Relaxed structures: NaAg2AsO4

Films of NaAg2AsO4 with (100) faces were cut to different thicknesses. Each has the bulk's composition, and bare surfaces. Indices refer to the conventional cell of the ordered crystal (I-42m). The in-plane lattice was held at the bulk's, and all atoms relaxed.

NaAg2AsO4 (I-42m), relaxed in PBEsol:
{"group": "I-42m", "cell": {"a": 4.929, "c": 9.816}, "sites": [["Ag", "4d", 0, 0.5, 0.25], ["As", "2b", 0, 0, 0.5], ["Na", "2a", 0, 0, 0], ["O", "8i", 0.2024, 0.2024, 0.5985]]}

NaAg2AsO4 (I-42m), relaxed in r2SCAN+D3(BJ)-ATM:
{"group": "I-42m", "cell": {"a": 4.862, "c": 10.052}, "sites": [["Ag", "4d", 0, 0.5, 0.25], ["As", "2b", 0, 0, 0.5], ["Na", "2a", 0, 0, 0], ["O", "8i", 0.2027, 0.2027, 0.596]]}

The (100) surface of NaAg2AsO4 (I-42m), 4.9 Å film, relaxed in HSE06:
16
Lattice="9.9968 0 0 0 4.959 0 0 0 17.46" pbc="T T F"
O 8.806 1.762 6.943
O 1.19 3.197 6.943
Na 4.998 2.48 7.054
As 0 2.48 7.86
Ag 7.831 0.041 7.953
Ag 2.166 4.918 7.953
O 5.786 1.051 8.484
O 4.21 3.908 8.484
O 0.788 1.428 8.976
O 9.209 3.531 8.976
Ag 2.833 2.438 9.507
Ag 7.164 2.521 9.507
As 4.998 0 9.6
Na 0 0 10.406
O 3.808 0.718 10.517
O 6.189 4.241 10.517

The (100) surface of NaAg2AsO4 (I-42m), 4.9 Å film, relaxed in PBEsol:
16
Lattice="9.8161 0 0 0 4.9294 0 0 0 17.46" pbc="T T F"
O 8.609 1.744 6.868
O 1.207 3.186 6.868
Na 4.908 2.465 7.023
As 0 2.465 7.789
Ag 7.695 0.109 8.066
Ag 2.121 4.82 8.066
O 5.672 1.066 8.512
O 4.144 3.864 8.512
O 0.764 1.399 8.948
O 9.053 3.53 8.948
Ag 2.787 2.355 9.394
Ag 7.029 2.574 9.394
As 4.908 0 9.671
Na 0 0 10.437
O 3.701 0.721 10.592
O 6.115 4.208 10.592

The (100) surface of NaAg2AsO4 (I-42m), 4.9 Å film, relaxed in r2SCAN:
16
Lattice="10.0522 0 0 0 4.8922 0 0 0 17.46" pbc="T T F"
O 8.849 1.74 6.952
Na 5.026 2.446 6.98
O 1.203 3.153 6.952
As 0 2.446 7.872
Ag 7.861 0.059 8.047
Ag 2.191 4.834 8.047
O 5.798 1.055 8.451
O 4.254 3.838 8.451
O 0.772 1.391 9.009
O 9.28 3.501 9.009
Ag 2.835 2.388 9.413
Ag 7.217 2.505 9.413
As 5.026 0 9.588
Na 0 0 10.48
O 3.823 0.706 10.508
O 6.229 4.186 10.508

The (100) surface of NaAg2AsO4 (I-42m), 4.9 Å film, relaxed in r2SCAN+D3(BJ)-ATM:
16
Lattice="10.0524 0 0 0 4.8623 0 0 0 17.46" pbc="T T F"
O 8.85 1.726 6.937
O 1.202 3.137 6.937
Na 5.026 2.431 6.985
As 0 2.431 7.857
Ag 7.849 0.058 8.041
Ag 2.203 4.804 8.041
O 5.798 1.052 8.463
O 4.255 3.811 8.463
O 0.771 1.379 8.997
O 9.281 3.483 8.997
Ag 2.823 2.373 9.419
Ag 7.229 2.49 9.419
As 5.026 0 9.603
Na 0 0 10.475
O 3.824 0.706 10.523
O 6.228 4.157 10.523

The (100) surface of NaAg2AsO4 (I-42m), 7.4 Å film, relaxed in HSE06:
24
Lattice="9.9968 0 0 0 4.959 0 0 0 19.9247" pbc="T T F"
O 8.862 1.67 6.488
O 1.135 3.289 6.488
As 0 2.48 7.399
Na 4.998 2.48 7.649
Ag 7.827 0.167 7.665
Ag 2.17 4.792 7.665
O 0.871 1.458 8.485
O 9.126 3.501 8.485
O 5.957 0.969 8.956
O 4.039 3.99 8.956
Na 0 0 9.962
As 4.998 0 9.962
Ag 2.322 2.48 9.962
Ag 7.675 2.48 9.962
O 4.039 0.969 10.968
O 5.957 3.99 10.968
O 9.126 1.458 11.44
O 0.871 3.501 11.44
Ag 2.17 0.167 12.26
Na 4.998 2.48 12.276
Ag 7.827 4.792 12.26
As 0 2.48 12.525
O 1.135 1.67 13.437
O 8.862 3.289 13.437

The (100) surface of NaAg2AsO4 (I-42m), 7.4 Å film, relaxed in PBEsol:
24
Lattice="9.8161 0 0 0 4.9294 0 0 0 19.9247" pbc="T T F"
O 8.709 1.592 6.442
O 1.107 3.337 6.442
As 0 2.465 7.361
Na 4.908 2.465 7.565
Ag 7.688 0.291 7.833
Ag 2.128 4.638 7.833
O 0.895 1.446 8.469
O 8.921 3.484 8.469
O 5.854 1.002 8.947
O 3.962 3.928 8.947
Na 0 0 9.962
As 4.908 0 9.962
Ag 2.253 2.465 9.962
Ag 7.563 2.465 9.962
O 3.962 1.002 10.977
O 5.854 3.928 10.977
O 8.921 1.446 11.455
O 0.895 3.484 11.455
Ag 2.128 0.291 12.092
Ag 7.688 4.638 12.092
Na 4.908 2.465 12.359
As 0 2.465 12.563
O 1.107 1.592 13.483
O 8.709 3.337 13.483

The (100) surface of NaAg2AsO4 (I-42m), 7.4 Å film, relaxed in r2SCAN:
24
Lattice="10.0522 0 0 0 4.8922 0 0 0 19.9247" pbc="T T F"
O 8.939 1.585 6.495
O 1.113 3.307 6.495
As 0 2.446 7.394
Na 5.026 2.446 7.568
Ag 7.85 0.251 7.849
Ag 2.202 4.641 7.849
O 0.884 1.437 8.495
O 9.169 3.456 8.495
O 5.97 0.987 8.953
O 4.082 3.905 8.953
Na 0 0 9.962
As 5.026 0 9.962
Ag 2.327 2.446 9.962
Ag 7.725 2.446 9.962
O 4.082 0.987 10.971
O 5.97 3.905 10.971
O 9.169 1.437 11.43
O 0.884 3.456 11.43
Ag 2.202 0.251 12.076
Ag 7.85 4.641 12.076
Na 5.026 2.446 12.356
As 0 2.446 12.531
O 1.113 1.585 13.43
O 8.939 3.307 13.43

The (100) surface of NaAg2AsO4 (I-42m), 7.4 Å film, relaxed in r2SCAN+D3(BJ)-ATM:
24
Lattice="10.0524 0 0 0 4.8623 0 0 0 19.9247" pbc="T T F"
O 8.939 1.568 6.5
O 1.113 3.294 6.5
As 0 2.431 7.397
Na 5.026 2.431 7.556
Ag 7.842 0.25 7.869
Ag 2.211 4.612 7.869
O 0.884 1.427 8.5
O 9.169 3.436 8.5
O 5.966 0.988 8.953
O 4.086 3.874 8.953
Na 0 0 9.962
As 5.026 0 9.962
Ag 2.33 2.431 9.962
Ag 7.723 2.431 9.962
O 4.086 0.988 10.972
O 5.966 3.874 10.972
O 9.169 1.427 11.424
O 0.884 3.436 11.424
Ag 2.211 0.25 12.055
Ag 7.842 4.612 12.055
Na 5.026 2.431 12.369
As 0 2.431 12.528
O 1.113 1.568 13.424
O 8.939 3.294 13.424

The (100) surface of NaAg2AsO4 (I-42m), 9.9 Å film, relaxed in HSE06:
32
Lattice="9.9968 0 0 0 4.959 0 0 0 22.3894" pbc="T T F"
O 8.792 1.768 6.646
O 1.204 3.191 6.646
Na 4.998 2.48 7.463
As 0 2.48 7.552
Ag 7.873 0.106 7.748
Ag 2.123 4.853 7.748
O 0.779 1.407 8.654
O 9.218 3.552 8.654
O 5.93 0.991 8.792
O 4.066 3.968 8.792
As 4.998 0 9.812
Ag 7.573 2.443 9.824
Ag 2.424 2.516 9.824
Na 0 0 10.225
O 3.985 0.951 10.769
O 6.011 4.008 10.769
O 8.984 1.528 11.62
O 1.013 3.431 11.62
Na 4.998 2.48 12.165
Ag 2.574 0.036 12.565
As 0 2.48 12.578
Ag 7.422 4.923 12.565
O 0.932 1.489 13.597
O 9.065 3.47 13.597
O 5.777 1.072 13.735
O 4.219 3.887 13.735
Ag 2.875 2.373 14.642
Ag 7.122 2.586 14.642
As 4.998 0 14.837
Na 0 0 14.927
O 3.794 0.712 15.743
O 6.203 4.247 15.743

The (100) surface of NaAg2AsO4 (I-42m), 9.9 Å film, relaxed in PBEsol:
32
Lattice="9.8161 0 0 0 4.9294 0 0 0 22.3894" pbc="T T F"
O 8.58 1.743 6.647
O 1.236 3.187 6.647
Na 4.908 2.465 7.354
As 0 2.465 7.53
Ag 7.717 0.184 7.984
Ag 2.099 4.745 7.984
O 0.733 1.363 8.672
O 9.083 3.566 8.672
O 5.783 1.053 8.803
O 4.033 3.876 8.803
Ag 2.413 2.418 9.726
Ag 7.403 2.512 9.726
As 4.908 0 9.848
Na 0 0 10.291
O 3.835 0.903 10.817
O 5.981 4.027 10.817
O 8.743 1.562 11.572
O 1.073 3.367 11.572
Na 4.908 2.465 12.098
As 0 2.465 12.542
Ag 7.321 0.047 12.664
Ag 2.495 4.883 12.664
O 0.875 1.412 13.586
O 8.941 3.518 13.586
O 5.641 1.102 13.718
O 4.175 3.828 13.718
Ag 2.809 2.28 14.405
Ag 7.007 2.649 14.405
As 4.908 0 14.859
Na 0 0 15.035
O 3.672 0.722 15.743
O 6.144 4.207 15.743

The (100) surface of NaAg2AsO4 (I-42m), 9.9 Å film, relaxed in r2SCAN:
32
Lattice="10.0522 0 0 0 4.8922 0 0 0 22.3894" pbc="T T F"
O 8.82 1.736 6.715
O 1.232 3.156 6.715
Na 5.026 2.446 7.35
As 0 2.446 7.592
Ag 7.886 0.142 7.994
Ag 2.166 4.75 7.994
O 0.737 1.358 8.719
O 9.315 3.534 8.719
O 5.917 1.033 8.782
O 4.135 3.859 8.782
As 5.026 0 9.809
Ag 2.446 2.435 9.798
Ag 7.606 2.457 9.798
Na 0 0 10.309
O 3.972 0.908 10.773
O 6.08 3.985 10.773
O 8.998 1.538 11.617
O 1.054 3.354 11.617
Na 5.026 2.446 12.08
Ag 7.472 0.011 12.592
As 0 2.446 12.581
Ag 2.58 4.881 12.592
O 0.891 1.413 13.607
O 9.161 3.479 13.607
O 5.763 1.088 13.671
O 4.289 3.804 13.671
Ag 2.86 2.304 14.395
Ag 7.193 2.588 14.395
As 5.026 0 14.798
Na 0 0 15.039
O 3.794 0.71 15.674
O 6.258 4.182 15.674

The (100) surface of NaAg2AsO4 (I-42m), 9.9 Å film, relaxed in r2SCAN+D3(BJ)-ATM:
32
Lattice="10.0524 0 0 0 4.8623 0 0 0 22.3894" pbc="T T F"
O 8.816 1.724 6.734
O 1.237 3.138 6.734
Na 5.026 2.431 7.337
As 0 2.431 7.606
Ag 7.875 0.137 8.031
Ag 2.177 4.726 8.031
O 0.732 1.344 8.736
O 9.32 3.518 8.736
O 5.912 1.036 8.782
O 4.14 3.826 8.782
As 5.026 0 9.807
Ag 2.44 2.419 9.817
Ag 7.612 2.443 9.817
Na 0 0 10.324
O 3.97 0.901 10.772
O 6.082 3.961 10.772
O 8.996 1.53 11.617
O 1.056 3.332 11.617
Na 5.026 2.431 12.065
Ag 7.466 0.012 12.572
As 0 2.431 12.583
Ag 2.586 4.85 12.572
O 0.886 1.395 13.607
O 9.166 3.468 13.607
O 5.758 1.087 13.653
O 4.294 3.775 13.653
Ag 2.849 2.295 14.359
Ag 7.203 2.568 14.359
As 5.026 0 14.783
Na 0 0 15.052
O 3.79 0.707 15.656
O 6.263 4.156 15.656

The (100) surface of NaAg2AsO4 (I-42m), 12.3 Å film, relaxed in HSE06:
40
Lattice="9.9968 0 0 0 4.959 0 0 0 24.8541" pbc="T T F"
O 8.822 1.725 6.55
O 1.175 3.234 6.55
As 0 2.48 7.459
Na 4.998 2.48 7.572
Ag 7.848 0.13 7.676
Ag 2.149 4.829 7.676
O 0.817 1.427 8.553
O 9.179 3.532 8.553
O 5.955 0.958 8.869
O 4.042 4.001 8.869
Ag 2.429 2.462 9.819
Ag 7.568 2.497 9.819
As 4.998 0 9.894
Na 0 0 10.08
O 4.045 0.998 10.87
O 5.952 3.961 10.87
O 9.005 1.502 11.465
O 0.991 3.457 11.465
Ag 2.532 0 12.427
Ag 7.465 0 12.427
As 0 2.48 12.427
Na 4.998 2.48 12.427
O 0.991 1.502 13.389
O 9.005 3.457 13.389
O 5.952 0.998 13.984
O 4.045 3.961 13.984
Na 0 0 14.774
As 4.998 0 14.96
Ag 2.429 2.497 15.036
Ag 7.568 2.462 15.036
O 4.042 0.958 15.985
O 5.955 4.001 15.985
O 9.179 1.427 16.301
O 0.817 3.532 16.301
Ag 2.149 0.13 17.178
Ag 7.848 4.829 17.178
Na 4.998 2.48 17.282
As 0 2.48 17.395
O 1.175 1.725 18.304
O 8.822 3.234 18.304

The (100) surface of NaAg2AsO4 (I-42m), 12.3 Å film, relaxed in PBEsol:
40
Lattice="9.8161 0 0 0 4.9294 0 0 0 24.8541" pbc="T T F"
O 8.629 1.68 6.534
O 1.187 3.249 6.534
As 0 2.465 7.43
Na 4.908 2.465 7.484
Ag 7.704 0.226 7.896
Ag 2.112 4.703 7.896
O 0.794 1.395 8.563
O 9.022 3.534 8.563
O 5.825 1.011 8.886
O 3.991 3.918 8.886
Ag 2.389 2.396 9.772
Ag 7.427 2.534 9.772
As 4.908 0 9.929
Na 0 0 10.119
O 3.925 0.993 10.91
O 5.891 3.936 10.91
O 8.805 1.496 11.443
O 1.011 3.434 11.443
Ag 2.454 0 12.427
Ag 7.362 0 12.427
As 0 2.465 12.427
Na 4.908 2.465 12.427
O 1.011 1.496 13.411
O 8.805 3.434 13.411
O 5.891 0.993 13.944
O 3.925 3.936 13.944
Na 0 0 14.735
As 4.908 0 14.925
Ag 7.427 2.396 15.083
Ag 2.389 2.534 15.083
O 3.991 1.011 15.968
O 5.825 3.918 15.968
O 9.022 1.395 16.292
O 0.794 3.534 16.292
Ag 2.112 0.226 16.958
Ag 7.704 4.703 16.958
As 0 2.465 17.424
Na 4.908 2.465 17.37
O 1.187 1.68 18.32
O 8.629 3.249 18.32

The (100) surface of NaAg2AsO4 (I-42m), 12.3 Å film, relaxed in r2SCAN:
40
Lattice="10.0522 0 0 0 4.8922 0 0 0 24.8541" pbc="T T F"
O 8.87 1.665 6.598
O 1.183 3.228 6.598
As 0 2.446 7.48
Na 5.026 2.446 7.512
Ag 7.859 0.195 7.921
Ag 2.193 4.698 7.921
O 0.797 1.388 8.597
O 9.255 3.504 8.597
O 5.953 0.994 8.906
O 4.1 3.899 8.906
Ag 2.441 2.359 9.82
Ag 7.611 2.533 9.82
As 5.026 0 9.935
Na 0 0 10.125
O 4.055 0.985 10.914
O 5.998 3.907 10.914
O 9.047 1.48 11.458
O 1.006 3.412 11.458
Ag 2.521 0 12.427
Ag 7.531 0 12.427
As 0 2.446 12.427
Na 5.026 2.446 12.427
O 1.006 1.48 13.396
O 9.047 3.412 13.396
O 5.998 0.985 13.941
O 4.055 3.907 13.941
Na 0 0 14.729
As 5.026 0 14.919
Ag 7.611 2.359 15.034
Ag 2.441 2.533 15.034
O 4.1 0.994 15.948
O 5.953 3.899 15.948
O 9.255 1.388 16.257
O 0.797 3.504 16.257
Ag 2.193 0.195 16.933
Ag 7.859 4.698 16.933
Na 5.026 2.446 17.342
As 0 2.446 17.374
O 1.183 1.665 18.256
O 8.87 3.228 18.256

The (100) surface of NaAg2AsO4 (I-42m), 12.3 Å film, relaxed in r2SCAN+D3(BJ)-ATM:
40
Lattice="10.0524 0 0 0 4.8623 0 0 0 24.8541" pbc="T T F"
O 8.868 1.648 6.615
O 1.184 3.215 6.615
As 0 2.431 7.492
Na 5.026 2.431 7.512
Ag 7.848 0.197 7.963
Ag 2.204 4.665 7.963
O 0.794 1.376 8.612
O 9.258 3.486 8.612
O 5.947 0.998 8.921
O 4.106 3.864 8.921
Ag 2.438 2.329 9.84
Ag 7.614 2.533 9.84
As 5.026 0 9.948
Na 0 0 10.135
O 4.055 0.982 10.928
O 5.997 3.88 10.928
O 9.046 1.468 11.459
O 1.006 3.394 11.459
Ag 2.521 0 12.427
Ag 7.532 0 12.427
As 0 2.431 12.427
Na 5.026 2.431 12.427
O 1.006 1.468 13.395
O 9.046 3.394 13.395
O 5.997 0.982 13.926
O 4.055 3.88 13.926
Na 0 0 14.719
As 5.026 0 14.906
Ag 7.614 2.329 15.014
Ag 2.438 2.533 15.014
O 4.106 0.998 15.933
O 5.947 3.864 15.933
O 9.258 1.376 16.242
O 0.794 3.486 16.242
Ag 2.204 0.197 16.891
Ag 7.848 4.665 16.891
Na 5.026 2.431 17.342
As 0 2.431 17.362
O 1.184 1.648 18.239
O 8.868 3.215 18.239
